Relaxed structures from a DFT study of an adatom of Sb on free-standing monolayer 1T-ZrSe2

They can include metastable forms and reference structures, such as a clean host or a free molecule. Learned potentials proposed many of the starting structures, and made any amorphous part.

A slab (SbSe72Zr36, charge +2, net moment 1 μB), relaxed in r2SCAN+rVV10:
109
Lattice="22.7573 0 0 -11.3786 19.7084 0 0 0 19" pbc="T T F"
Se 1.941 1.115 7.058
Se 20.821 1.115 7.056
Se 5.762 1.151 7.141
Se 16.999 1.151 7.135
Se 0.002 4.394 7.096
Se 3.84 4.395 7.146
Se 18.92 4.396 7.142
Se -1.908 7.672 7.126
Se 1.911 7.671 7.126
Se -3.804 10.948 7.142
Se 3.805 10.946 7.137
Se 0 10.959 7.127
Se 9.495 14.126 7.084
Se 13.268 14.125 7.089
Se -5.695 14.233 7.133
Se -1.898 14.246 7.133
Se 1.897 14.245 7.128
Se 5.698 14.232 7.123
Se 11.382 17.502 7.057
Se 9.488 1.12 7.214
Se 13.268 1.12 7.209
Se 7.612 4.385 7.221
Se 11.378 4.381 7.247
Se 15.147 4.386 7.217
Se 9.495 7.64 7.22
Se 13.264 7.641 7.22
Se 5.718 7.654 7.175
Se 17.042 7.656 7.175
Se 7.6 10.914 7.165
Se 11.38 10.89 7.181
Se 15.16 10.915 7.169
Se -3.791 17.549 7.162
Se -0.001 17.547 7.167
Se 3.791 17.549 7.153
Se -7.618 17.558 7.161
Se 7.624 17.559 7.153
Zr 0.001 0.066 8.451
Zr 9.496 16.264 8.538
Zr 13.262 16.263 8.542
Zr 3.93 0.108 8.601
Zr 18.828 0.107 8.597
Zr -1.916 3.341 8.645
Zr 1.916 3.34 8.648
Zr -3.789 6.598 8.707
Zr 0 6.6 8.669
Zr 3.79 6.598 8.709
Zr -5.676 9.846 8.724
Zr 5.677 9.846 8.721
Zr -1.892 9.87 8.693
Zr 1.893 9.87 8.691
Zr 11.379 13.034 8.738
Zr -7.547 13.092 8.713
Zr -3.782 13.143 8.693
Zr 0.001 13.141 8.698
Zr 3.783 13.143 8.685
Zr 7.548 13.092 8.705
Zr -5.687 16.418 8.691
Zr -1.894 16.413 8.704
Zr 1.894 16.413 8.697
Zr 5.687 16.418 8.678
Zr 11.378 0.003 8.762
Zr 5.723 3.348 8.786
Zr 9.493 3.293 8.822
Zr 13.265 3.293 8.817
Zr 17.034 3.348 8.78
Zr 7.596 6.58 8.788
Zr 11.379 6.559 8.821
Zr 15.163 6.581 8.785
Zr 9.475 9.82 8.774
Zr 13.284 9.82 8.775
Zr -3.738 19.702 8.78
Zr 3.738 19.702 8.772
Se 0 2.146 10.166
Se 3.762 2.179 10.249
Se 18.996 2.179 10.244
Se -1.878 5.462 10.246
Se 1.879 5.462 10.248
Se -7.629 15.333 10.218
Se 7.629 15.335 10.209
Se 11.378 15.333 10.198
Se -9.493 18.56 10.208
Se 5.735 18.629 10.245
Se 9.497 18.56 10.208
Se 7.571 2.185 10.345
Se 15.189 2.184 10.339
Se 5.658 5.495 10.332
Se 17.101 5.493 10.328
Se -3.772 8.765 10.281
Se 0.002 8.757 10.254
Se 3.775 8.767 10.28
Se 7.563 8.773 10.332
Se 15.196 8.77 10.333
Se 13.286 12.049 10.301
Se -5.676 12.053 10.283
Se -1.894 12.051 10.263
Se 1.9 12.052 10.26
Se 5.679 12.055 10.276
Se 9.47 12.051 10.298
Se -3.81 15.334 10.265
Se 0.003 15.328 10.269
Se 3.814 15.335 10.256
Se -5.734 18.63 10.254
Se -1.896 18.59 10.323
Se 1.9 18.589 10.318
Se 11.381 2.169 10.366
Se 9.471 5.482 10.376
Se 13.289 5.48 10.374
Se 11.379 8.769 10.354
Sb 11.38 18.918 11.944

A slab (SbSe72Zr36, charge +2, net moment 1 μB), relaxed in r2SCAN+rVV10:
109
Lattice="22.7573 0 0 -11.3786 19.7084 0 0 0 19" pbc="T T F"
Se 1.891 1.095 7.264
Se 5.74 1.148 7.274
Se 9.493 1.124 7.312
Se 13.273 1.123 7.322
Se 17.018 1.147 7.293
Se 20.861 1.095 7.272
Se -0.002 4.335 7.308
Se 3.861 4.402 7.281
Se 7.61 4.396 7.341
Se 18.895 4.399 7.291
Se -1.91 7.652 7.281
Se 1.909 7.654 7.28
Se 5.716 7.662 7.32
Se 17.043 7.657 7.323
Se -3.807 10.939 7.276
Se 0.001 10.945 7.259
Se 3.809 10.943 7.284
Se 7.605 10.933 7.325
Se 11.379 10.924 7.349
Se 15.153 10.93 7.318
Se -5.707 14.228 7.269
Se -1.898 14.236 7.252
Se 1.903 14.237 7.261
Se 5.706 14.23 7.286
Se 9.498 14.165 7.289
Se 13.254 14.164 7.28
Se -7.627 17.543 7.298
Se -3.795 17.537 7.267
Se 0.004 17.537 7.275
Se 3.799 17.538 7.284
Se 7.623 17.543 7.311
Se 11.376 17.523 7.265
Se 11.382 4.397 7.358
Se 15.152 4.394 7.353
Se 9.496 7.66 7.36
Se 13.265 7.658 7.362
Zr 0.001 0 8.73
Zr 3.907 0.076 8.758
Zr 18.855 0.072 8.776
Zr 2.017 3.345 8.765
Zr 20.742 3.345 8.773
Zr 0.001 6.582 8.832
Zr -1.889 9.865 8.825
Zr 1.89 9.865 8.829
Zr -3.78 13.141 8.818
Zr 0.001 13.14 8.822
Zr 3.781 13.14 8.832
Zr 9.488 16.293 8.77
Zr 13.266 16.29 8.76
Zr -5.68 16.419 8.818
Zr -1.891 16.414 8.817
Zr 1.89 16.414 8.828
Zr 5.676 16.417 8.837
Zr 5.764 3.329 8.923
Zr 9.505 3.293 8.92
Zr 13.256 3.293 8.928
Zr 16.999 3.326 8.939
Zr -3.803 6.617 8.88
Zr 3.805 6.617 8.874
Zr 7.604 6.587 8.924
Zr 15.157 6.586 8.931
Zr 9.478 9.835 8.929
Zr 13.281 9.834 8.927
Zr -5.685 9.857 8.865
Zr 5.686 9.858 8.871
Zr -7.55 13.107 8.869
Zr 7.552 13.108 8.882
Zr 11.379 13.059 8.932
Zr -3.745 19.696 8.862
Zr 0.002 19.706 8.861
Zr 3.749 19.697 8.882
Zr 11.38 6.571 8.951
Se 3.786 2.184 10.401
Se 18.976 2.186 10.416
Se -1.895 5.459 10.4
Se 1.899 5.458 10.395
Se -3.773 8.777 10.431
Se 0 8.755 10.397
Se 3.773 8.773 10.432
Se -1.893 12.049 10.39
Se 1.889 12.048 10.397
Se -5.666 12.058 10.425
Se 5.667 12.055 10.436
Se -7.598 15.339 10.387
Se -3.798 15.334 10.385
Se -0.003 15.325 10.391
Se 3.796 15.333 10.402
Se 7.602 15.339 10.402
Se 11.382 15.342 10.407
Se -5.701 18.624 10.383
Se -1.896 18.59 10.42
Se 1.89 18.591 10.431
Se 5.703 18.623 10.403
Se 7.591 2.171 10.46
Se 11.376 2.164 10.473
Se 15.165 2.173 10.476
Se 0.004 2.313 10.465
Se 5.677 5.487 10.466
Se 9.477 5.471 10.496
Se 13.28 5.472 10.501
Se 17.082 5.491 10.476
Se 7.564 8.771 10.478
Se 11.38 8.767 10.5
Se 15.195 8.776 10.477
Se 9.466 12.05 10.474
Se 13.296 12.052 10.468
Se 9.375 18.55 10.469
Se -9.373 18.554 10.458
Sb 0.004 -0.001 11.748

A slab (SbSe72Zr36, net moment 1 μB), relaxed in r2SCAN+rVV10:
109
Lattice="22.7573 0 0 -11.3786 19.7084 0 0 0 19" pbc="T T F"
Se 9.475 1.1 7.007
Se 13.283 1.108 7.022
Se 7.571 4.371 7.024
Se 11.383 4.386 7.025
Se 1.889 7.648 7.015
Se -1.89 7.652 7.025
Se 5.69 7.657 7.008
Se 9.49 7.665 7.025
Se 13.278 7.666 7.036
Se 17.067 7.66 7.036
Se -3.795 10.948 7.003
Se 0.001 10.945 6.988
Se 3.799 10.948 6.991
Se 7.601 10.95 7.022
Se 15.167 10.951 7.036
Se -5.698 14.246 7.024
Se -1.899 14.237 6.987
Se 1.906 14.24 6.982
Se 5.713 14.25 7.026
Se -3.811 17.521 7.014
Se 0.002 17.525 6.99
Se 3.819 17.531 7.026
Se 5.664 1.089 7.055
Se 17.064 1.141 7.059
Se -0.003 4.357 7.067
Se 3.775 4.362 7.056
Se 15.189 4.38 7.059
Se 18.968 4.369 7.087
Se 11.387 10.964 7.058
Se 9.519 14.209 7.058
Se 13.267 14.243 7.086
Se -7.607 17.528 7.066
Se 7.642 17.551 7.137
Se 1.784 1.03 7.245
Se 20.968 1.039 7.266
Se 11.382 17.639 7.266
Zr 0.001 13.139 8.544
Zr 3.781 0.011 8.649
Zr 11.361 0.004 8.56
Zr 18.883 0.093 8.598
Zr 1.899 3.268 8.649
Zr 5.686 3.283 8.62
Zr 9.476 3.283 8.576
Zr 13.264 3.289 8.6
Zr -3.777 6.583 8.599
Zr 0.009 6.564 8.613
Zr 3.781 6.558 8.585
Zr 7.58 6.566 8.576
Zr 11.372 6.566 8.6
Zr 15.168 6.583 8.607
Zr 5.683 9.837 8.56
Zr 9.48 9.843 8.6
Zr 13.284 9.845 8.606
Zr -5.679 9.86 8.58
Zr -1.89 9.857 8.564
Zr 1.899 9.853 8.556
Zr -7.565 13.146 8.599
Zr -3.786 13.143 8.564
Zr 3.791 13.139 8.551
Zr 7.563 13.109 8.613
Zr 9.522 16.306 8.599
Zr -5.689 16.434 8.612
Zr -1.897 16.427 8.555
Zr 1.895 16.422 8.55
Zr 5.693 16.426 8.625
Zr -3.807 19.704 8.584
Zr 3.756 19.703 8.612
Zr -1.895 3.299 8.66
Zr 17.051 3.329 8.679
Zr 11.409 13.103 8.678
Zr -9.469 16.42 8.66
Zr 22.756 -0.002 9.101
Se 11.368 2.181 10.145
Se 9.475 5.471 10.149
Se -3.78 8.784 10.15
Se 0.007 8.786 10.139
Se 3.791 8.776 10.133
Se 7.573 8.754 10.145
Se -5.662 12.044 10.149
Se 5.665 12.032 10.141
Se -1.882 12.053 10.122
Se 1.896 12.05 10.114
Se -3.767 15.322 10.138
Se 0.004 15.326 10.114
Se 3.772 15.317 10.137
Se -1.884 18.604 10.132
Se 1.873 18.599 10.141
Se 3.824 2.208 10.221
Se 7.6 2.186 10.156
Se 15.142 2.191 10.183
Se 18.941 2.197 10.243
Se -1.902 5.529 10.197
Se 1.912 5.524 10.188
Se 5.693 5.489 10.156
Se 13.27 5.479 10.166
Se 17.069 5.511 10.196
Se 11.379 8.753 10.165
Se 15.185 8.767 10.168
Se 9.468 12.019 10.182
Se 13.307 12.028 10.195
Se -7.542 15.298 10.196
Se 7.564 15.28 10.18
Se 11.374 15.304 10.243
Se -5.639 18.603 10.186
Se 5.636 18.619 10.18
Se 0.003 2.432 10.349
Se -9.274 18.498 10.347
Se 9.203 18.453 10.353
Sb 10.866 19.439 12.018

A slab (SbSe72Zr36, net moment 1 μB), relaxed in r2SCAN+rVV10:
109
Lattice="22.7573 0 0 -11.3786 19.7084 0 0 0 19" pbc="T T F"
Se 5.677 1.097 7.139
Se 9.48 1.104 7.101
Se 13.276 1.109 7.11
Se 17.054 1.13 7.139
Se 3.804 4.356 7.141
Se 7.577 4.371 7.126
Se 11.38 4.386 7.12
Se 15.18 4.375 7.144
Se 18.927 4.375 7.138
Se -1.891 7.643 7.099
Se 1.894 7.639 7.1
Se 5.693 7.652 7.104
Se 9.486 7.662 7.117
Se 13.271 7.661 7.12
Se 17.056 7.658 7.109
Se -3.796 10.943 7.073
Se 0.008 10.938 7.064
Se 3.802 10.944 7.075
Se 15.163 10.947 7.101
Se 7.599 10.953 7.104
Se 11.382 10.962 7.126
Se -5.695 14.24 7.088
Se -1.895 14.233 7.062
Se 1.91 14.233 7.064
Se 5.711 14.249 7.101
Se 9.508 14.236 7.141
Se 13.268 14.244 7.14
Se -7.595 17.524 7.126
Se -3.8 17.521 7.088
Se 0.004 17.525 7.073
Se 3.814 17.525 7.1
Se 0.005 4.332 7.165
Se 7.63 17.538 7.167
Se 1.808 1.029 7.291
Se 20.968 1.033 7.326
Se 11.392 17.628 7.292
Zr -5.691 9.865 8.65
Zr -1.887 9.857 8.63
Zr 1.905 9.851 8.64
Zr -3.786 13.138 8.633
Zr 0.006 13.135 8.62
Zr 3.801 13.134 8.641
Zr -1.892 16.419 8.633
Zr 1.899 16.415 8.63
Zr -0.01 19.705 8.65
Zr 18.893 0.047 8.663
Zr 1.954 3.27 8.692
Zr 5.709 3.281 8.726
Zr 9.482 3.286 8.679
Zr 13.258 3.288 8.691
Zr 20.785 3.324 8.662
Zr -3.792 6.603 8.679
Zr 0.011 6.564 8.696
Zr 3.789 6.572 8.686
Zr 7.581 6.575 8.677
Zr 11.37 6.574 8.694
Zr 15.16 6.583 8.691
Zr 5.692 9.852 8.652
Zr 9.475 9.855 8.677
Zr 13.275 9.854 8.68
Zr -7.576 13.146 8.663
Zr 7.581 13.14 8.687
Zr 11.392 13.123 8.727
Zr -9.473 16.419 8.716
Zr -5.686 16.422 8.672
Zr 5.7 16.417 8.698
Zr 9.525 16.379 8.691
Zr -7.577 19.703 8.716
Zr -3.794 19.697 8.663
Zr 3.764 19.691 8.68
Zr 17.025 3.31 8.769
Zr -11.354 19.695 9.111
Se 11.372 2.175 10.242
Se 9.478 5.473 10.247
Se -3.783 8.786 10.222
Se 0 8.779 10.217
Se 3.788 8.778 10.225
Se 7.578 8.764 10.239
Se 11.379 8.764 10.248
Se 15.182 8.773 10.242
Se -5.667 12.044 10.217
Se -1.885 12.046 10.193
Se 1.893 12.046 10.197
Se 5.671 12.039 10.226
Se -3.77 15.316 10.208
Se 0.005 15.319 10.193
Se 3.776 15.319 10.218
Se -1.885 18.595 10.217
Se 1.879 18.592 10.223
Se 3.814 2.195 10.301
Se 7.605 2.173 10.255
Se 15.142 2.178 10.272
Se 18.961 2.193 10.295
Se -1.92 5.516 10.252
Se 1.91 5.511 10.263
Se 5.695 5.487 10.257
Se 13.269 5.478 10.255
Se 17.064 5.507 10.271
Se 9.475 12.033 10.257
Se 13.3 12.036 10.255
Se -7.544 15.3 10.256
Se 7.563 15.299 10.263
Se 11.385 15.308 10.301
Se -5.643 18.593 10.256
Se 5.642 18.614 10.254
Se -0.013 2.489 10.437
Se -9.297 18.507 10.388
Se 9.217 18.475 10.438
Sb 22.127 0.362 11.938

A slab (SbSe72Zr36, net moment 1 μB), relaxed in r2SCAN+rVV10:
109
Lattice="22.7573 0 0 -11.3786 19.7084 0 0 0 19" pbc="T T F"
Se 5.676 1.095 7.323
Se 9.5 1.07 7.297
Se 7.552 4.389 7.298
Se 11.364 4.374 7.257
Se 15.158 4.385 7.294
Se 9.44 7.687 7.279
Se 13.271 7.678 7.253
Se 15.202 10.946 7.29
Se 11.353 10.972 7.292
Se -5.657 14.217 7.316
Se 13.269 14.246 7.317
Se -7.588 17.521 7.341
Se -3.761 17.501 7.319
Se 13.329 1.049 7.376
Se 1.846 1.091 7.446
Se 3.752 4.397 7.398
Se 17.134 7.641 7.369
Se 5.63 7.681 7.375
Se -3.745 10.921 7.386
Se 3.76 10.969 7.447
Se 7.54 10.99 7.372
Se -1.857 14.213 7.383
Se 9.445 14.259 7.392
Se 0.049 17.492 7.391
Se 11.356 17.564 7.442
Se -1.882 7.619 7.516
Se 1.834 7.641 7.494
Se -0.001 10.933 7.456
Se 1.91 14.245 7.459
Se 5.677 14.301 7.494
Se 3.839 17.53 7.521
Se 17.171 1.027 7.589
Se -0.132 4.321 7.644
Se 19.073 4.322 7.586
Se 7.568 17.663 7.644
Se 20.808 1.124 7.757
Zr 9.47 3.291 8.826
Zr 11.365 6.577 8.802
Zr 13.264 9.861 8.818
Zr 7.607 -0.002 8.863
Zr 11.385 0.003 8.91
Zr 5.693 3.28 8.909
Zr 13.24 3.291 8.863
Zr 16.99 3.328 8.881
Zr 7.581 6.571 8.872
Zr 15.149 6.596 8.858
Zr 17.067 9.847 8.903
Zr 9.479 9.857 8.868
Zr -7.574 13.12 8.857
Zr -3.782 13.132 8.92
Zr 11.383 13.138 8.9
Zr -9.453 16.38 8.927
Zr -5.673 16.414 8.861
Zr -1.884 16.418 8.924
Zr -7.536 19.704 8.93
Zr 1.915 3.326 8.97
Zr 3.793 6.591 9.001
Zr -1.905 9.837 9.028
Zr 1.882 9.852 9.023
Zr 5.683 9.858 8.956
Zr 0.004 13.137 9.006
Zr 7.568 13.127 8.997
Zr 3.788 13.153 9.024
Zr 1.908 16.44 9.034
Zr 9.455 16.387 8.966
Zr -11.283 19.651 9.049
Zr 15.177 0.035 9.066
Zr -0.021 6.546 9.131
Zr 18.936 6.548 9.06
Zr 5.7 16.453 9.132
Zr 19.02 0.069 9.427
Zr 20.828 3.203 9.421
Se 7.615 2.183 10.429
Se 11.342 2.216 10.43
Se 9.492 5.477 10.398
Se 13.228 5.503 10.399
Se 11.383 8.751 10.395
Se 15.13 8.78 10.424
Se 13.296 12.021 10.421
Se 3.871 2.166 10.5
Se 15.048 2.263 10.517
Se 5.729 5.464 10.484
Se 16.942 5.551 10.513
Se 7.612 8.745 10.46
Se -5.708 12.049 10.458
Se 9.513 12.014 10.478
Se -1.924 12.064 10.547
Se -7.548 15.304 10.45
Se -3.801 15.332 10.467
Se -0.032 15.34 10.55
Se 11.44 15.268 10.494
Se -9.381 18.554 10.545
Se -5.65 18.591 10.453
Se -1.911 18.626 10.464
Se 1.945 5.453 10.607
Se -3.847 8.796 10.56
Se -0.005 8.787 10.626
Se 3.815 8.76 10.562
Se 1.889 12.048 10.585
Se 5.701 12.024 10.561
Se 3.768 15.318 10.629
Se 7.63 15.294 10.605
Se 1.839 18.642 10.566
Se 0.324 2.127 10.792
Se -1.936 5.533 10.758
Se 9.707 18.351 10.789
Se 5.622 18.618 10.763
Se 18.459 2.494 10.881
Sb 20.593 1.231 11.747

A slab (SbSe72Zr36, net moment 1 μB), relaxed in r2SCAN+rVV10:
109
Lattice="22.7573 0 0 -11.3786 19.7084 0 0 0 19" pbc="T T F"
Se 5.678 1.094 7.323
Se 9.497 1.075 7.299
Se 7.558 4.392 7.295
Se 11.363 4.383 7.263
Se 15.154 4.397 7.296
Se 9.447 7.693 7.283
Se 13.271 7.686 7.269
Se 11.359 10.978 7.307
Se 15.199 10.951 7.309
Se -5.662 14.22 7.328
Se 13.271 14.248 7.334
Se -3.766 17.506 7.324
Se 1.851 1.089 7.439
Se 13.322 1.058 7.368
Se 3.758 4.398 7.381
Se 17.128 7.647 7.378
Se 5.639 7.684 7.357
Se -3.753 10.926 7.387
Se -0.008 10.936 7.435
Se 3.763 10.97 7.418
Se 7.551 10.994 7.363
Se -1.867 14.219 7.375
Se 1.906 14.25 7.432
Se 9.455 14.263 7.393
Se -7.586 17.521 7.351
Se 0.042 17.5 7.381
Se 11.363 17.568 7.446
Se -1.887 7.623 7.505
Se 1.833 7.641 7.469
Se 5.684 14.303 7.471
Se 3.838 17.537 7.499
Se 17.171 1.036 7.574
Se -0.133 4.324 7.627
Se 19.073 4.329 7.579
Se 7.574 17.665 7.627
Se 20.814 1.13 7.746
Zr 9.47 3.295 8.83
Zr 11.365 6.58 8.815
Zr 13.263 9.867 8.841
Zr 3.846 0.002 8.936
Zr 7.609 0.004 8.87
Zr 11.384 0.008 8.907
Zr 5.69 3.285 8.901
Zr 13.24 3.295 8.864
Zr 16.99 3.338 8.869
Zr 7.582 6.575 8.866
Zr 15.147 6.603 8.871
Zr -5.688 9.85 8.915
Zr 5.682 9.86 8.935
Zr 9.479 9.861 8.874
Zr -7.572 13.125 8.876
Zr -3.782 13.136 8.925
Zr 11.385 13.143 8.917
Zr -9.451 16.387 8.939
Zr -5.673 16.419 8.873
Zr -1.885 16.422 8.92
Zr 15.176 0.04 9.05
Zr 1.908 3.33 8.954
Zr 3.793 6.591 8.976
Zr -1.904 9.839 9.018
Zr 1.883 9.856 8.994
Zr 0.004 13.14 8.984
Zr 7.567 13.131 8.986
Zr 3.788 13.158 8.993
Zr 1.907 16.444 9.01
Zr 9.455 16.39 8.962
Zr -11.28 19.658 9.047
Zr 18.939 6.547 9.057
Zr -0.019 6.551 9.11
Zr 5.698 16.459 9.108
Zr 19.018 0.072 9.4
Zr 20.833 3.203 9.421
Se 7.613 2.19 10.43
Se 11.342 2.217 10.432
Se 9.486 5.481 10.403
Se 13.228 5.504 10.408
Se 11.377 8.756 10.409
Se 15.134 8.78 10.441
Se 13.294 12.028 10.442
Se 3.876 2.175 10.494
Se 15.046 2.261 10.508
Se 5.724 5.472 10.471
Se 16.949 5.542 10.514
Se 3.813 8.766 10.536
Se 7.603 8.751 10.453
Se 5.694 12.03 10.539
Se 9.504 12.022 10.482
Se -5.702 12.053 10.471
Se -1.913 12.067 10.537
Se -7.547 15.311 10.465
Se -3.795 15.335 10.472
Se -0.024 15.34 10.533
Se 11.432 15.282 10.503
Se -5.649 18.598 10.462
Se -1.907 18.628 10.464
Se 1.949 5.462 10.587
Se -3.838 8.797 10.56
Se 0.003 8.79 10.606
Se 1.893 12.05 10.556
Se 3.767 15.318 10.602
Se 7.624 15.302 10.592
Se -9.384 18.563 10.55
Se 1.843 18.64 10.552
Se -1.928 5.535 10.75
Se 5.621 18.618 10.74
Se 0.351 2.134 10.779
Se 9.688 18.375 10.786
Se 18.445 2.467 10.866
Sb 20.615 1.276 11.737

A slab (SbSe72Zr36, net moment 1 μB), relaxed in r2SCAN+rVV10:
109
Lattice="22.7573 0 0 -11.3786 19.7084 0 0 0 19" pbc="T T F"
Se 0.001 4.386 7.103
Se 18.942 4.378 7.149
Se 9.488 7.633 7.127
Se 13.27 7.634 7.129
Se -1.902 7.677 7.085
Se 1.902 7.676 7.083
Se 5.708 7.655 7.107
Se 17.05 7.658 7.11
Se 7.594 10.93 7.106
Se 11.38 10.908 7.116
Se 15.165 10.931 7.112
Se -3.8 10.966 7.098
Se -0.001 10.974 7.088
Se 3.799 10.964 7.091
Se 9.498 14.173 7.093
Se 13.263 14.172 7.098
Se -5.7 14.26 7.131
Se -1.904 14.261 7.113
Se 1.901 14.261 7.108
Se 5.7 14.259 7.12
Se 5.675 1.116 7.198
Se 9.464 1.092 7.184
Se 13.291 1.093 7.18
Se 17.083 1.118 7.191
Se 3.817 4.375 7.151
Se 7.582 4.355 7.179
Se 11.378 4.355 7.175
Se 15.175 4.357 7.177
Se -3.818 17.544 7.182
Se -0.002 17.536 7.154
Se 3.817 17.545 7.173
Se -7.631 17.567 7.246
Se 7.633 17.567 7.236
Se 1.828 1.054 7.3
Se 20.932 1.056 7.295
Se 11.381 17.631 7.302
Zr -1.895 9.872 8.649
Zr 1.896 9.873 8.646
Zr 9.52 16.277 8.623
Zr 13.239 16.275 8.628
Zr 11.381 0.005 8.73
Zr 3.859 0.099 8.746
Zr 18.902 0.099 8.738
Zr -1.898 3.337 8.695
Zr 1.9 3.335 8.698
Zr -3.783 6.591 8.668
Zr 0.001 6.6 8.656
Zr 3.783 6.591 8.665
Zr 7.589 6.574 8.708
Zr 11.379 6.556 8.725
Zr 15.169 6.574 8.709
Zr -5.678 9.844 8.663
Zr 5.678 9.844 8.655
Zr 9.473 9.817 8.686
Zr 13.285 9.817 8.689
Zr 11.378 13.032 8.716
Zr -7.554 13.097 8.69
Zr -3.788 13.146 8.675
Zr 0.001 13.149 8.67
Zr 3.791 13.147 8.666
Zr 7.556 13.098 8.68
Zr -5.707 16.421 8.746
Zr -1.901 16.423 8.704
Zr 1.903 16.423 8.698
Zr 5.709 16.422 8.734
Zr 5.704 3.333 8.787
Zr 9.486 3.289 8.757
Zr 13.273 3.289 8.754
Zr 17.055 3.333 8.783
Zr -3.767 19.701 8.786
Zr 3.771 19.702 8.778
Zr 0 0.109 9.052
Se -3.78 8.785 10.231
Se 0.002 8.788 10.215
Se 3.783 8.787 10.227
Se 5.677 12.036 10.242
Se -1.892 12.052 10.234
Se 1.897 12.052 10.23
Se 3.782 2.231 10.336
Se 7.588 2.203 10.328
Se 11.38 2.185 10.312
Se 15.171 2.201 10.323
Se 18.975 2.229 10.331
Se -1.894 5.541 10.253
Se 1.895 5.542 10.253
Se 5.67 5.522 10.293
Se 9.476 5.49 10.3
Se 13.282 5.488 10.3
Se 17.088 5.52 10.293
Se 7.569 8.77 10.254
Se 11.378 8.758 10.264
Se 15.188 8.768 10.258
Se -5.676 12.035 10.251
Se 9.469 12.012 10.26
Se 13.285 12.011 10.264
Se -7.604 15.274 10.261
Se -3.792 15.319 10.272
Se 0.003 15.327 10.255
Se 3.795 15.319 10.263
Se 7.603 15.275 10.252
Se 11.377 15.258 10.262
Se -5.699 18.618 10.329
Se -1.887 18.6 10.314
Se 1.891 18.599 10.309
Se 5.7 18.616 10.32
Se -0.001 2.468 10.359
Se -9.378 18.398 10.449
Se 9.374 18.399 10.443
Sb 11.375 19.121 11.917

A slab (SbSe72Zr36, net moment 3 μB), relaxed in r2SCAN+rVV10:
109
Lattice="22.7573 0 0 -11.3786 19.7084 0 0 0 19" pbc="T T F"
Se 1.905 1.104 7.105
Se 5.708 1.116 7.149
Se 13.257 1.117 7.147
Se 17.002 1.145 7.094
Se 20.862 1.095 7.111
Se 3.854 4.404 7.126
Se 18.889 4.413 7.094
Se -1.9 7.658 7.124
Se 1.911 7.653 7.146
Se 17.04 7.671 7.147
Se -3.8 10.948 7.134
Se 0.003 10.947 7.125
Se 3.807 10.942 7.147
Se -5.693 14.231 7.135
Se -1.895 14.234 7.132
Se 1.901 14.234 7.125
Se 5.708 14.228 7.146
Se 9.493 14.17 7.127
Se 13.267 14.209 7.149
Se -7.586 17.52 7.124
Se -3.791 17.525 7.135
Se -0.002 17.526 7.134
Se 3.798 17.526 7.124
Se 11.376 17.508 7.104
Se 9.48 1.113 7.153
Se 0.009 4.336 7.152
Se 7.593 4.393 7.181
Se 11.368 4.396 7.176
Se 15.138 4.4 7.155
Se 5.707 7.66 7.172
Se 9.482 7.665 7.198
Se 13.256 7.667 7.176
Se 7.599 10.938 7.172
Se 11.372 10.938 7.181
Se 15.156 10.944 7.153
Se 7.629 17.534 7.151
Zr 18.856 0.087 8.594
Zr 2.04 3.335 8.623
Zr 20.732 3.337 8.594
Zr 9.512 16.276 8.622
Zr -11.329 19.681 8.579
Zr 3.839 0 8.683
Zr 11.371 -0.002 8.709
Zr 15.129 -0.001 8.701
Zr 9.5 3.285 8.748
Zr 13.257 3.292 8.739
Zr 17.003 3.323 8.735
Zr -3.812 6.608 8.701
Zr -0.005 6.556 8.687
Zr 3.811 6.608 8.742
Zr 15.157 6.583 8.739
Zr 13.285 9.84 8.748
Zr -5.691 9.863 8.709
Zr -1.894 9.854 8.689
Zr 1.888 9.857 8.693
Zr 5.692 9.854 8.731
Zr -7.566 13.131 8.713
Zr -3.786 13.138 8.699
Zr 0 13.14 8.697
Zr 3.787 13.146 8.693
Zr 7.562 13.105 8.742
Zr -9.458 16.386 8.683
Zr -5.68 16.419 8.697
Zr -1.891 16.42 8.699
Zr 1.899 16.423 8.689
Zr 5.699 16.436 8.687
Zr -3.775 19.697 8.712
Zr 5.752 3.282 8.76
Zr 7.599 6.572 8.769
Zr 11.376 6.572 8.767
Zr 9.487 9.843 8.769
Zr 11.413 13.087 8.76
Se 18.964 2.191 10.245
Se -1.913 5.456 10.235
Se -9.489 18.618 10.242
Se 5.698 18.638 10.235
Se 3.786 2.185 10.272
Se 7.593 2.167 10.315
Se 11.379 2.172 10.307
Se 15.163 2.181 10.294
Se -0.04 2.267 10.272
Se 1.897 5.443 10.259
Se 5.685 5.473 10.311
Se 9.485 5.466 10.331
Se 13.281 5.472 10.315
Se 17.072 5.487 10.294
Se -0.001 8.743 10.257
Se -3.782 8.766 10.276
Se 3.778 8.767 10.297
Se 7.574 8.767 10.324
Se 11.388 8.763 10.331
Se 15.188 8.769 10.307
Se -1.889 12.039 10.263
Se 1.899 12.044 10.26
Se 9.483 12.05 10.311
Se -5.675 12.051 10.279
Se 5.676 12.054 10.297
Se 13.299 12.05 10.315
Se -7.585 15.338 10.274
Se -3.79 15.328 10.267
Se 0.009 15.326 10.263
Se 3.807 15.339 10.257
Se 7.615 15.346 10.259
Se 11.38 15.339 10.272
Se -5.696 18.61 10.274
Se -1.894 18.599 10.279
Se 1.897 18.602 10.276
Se 9.396 18.61 10.272
Sb 22.196 0.325 11.906
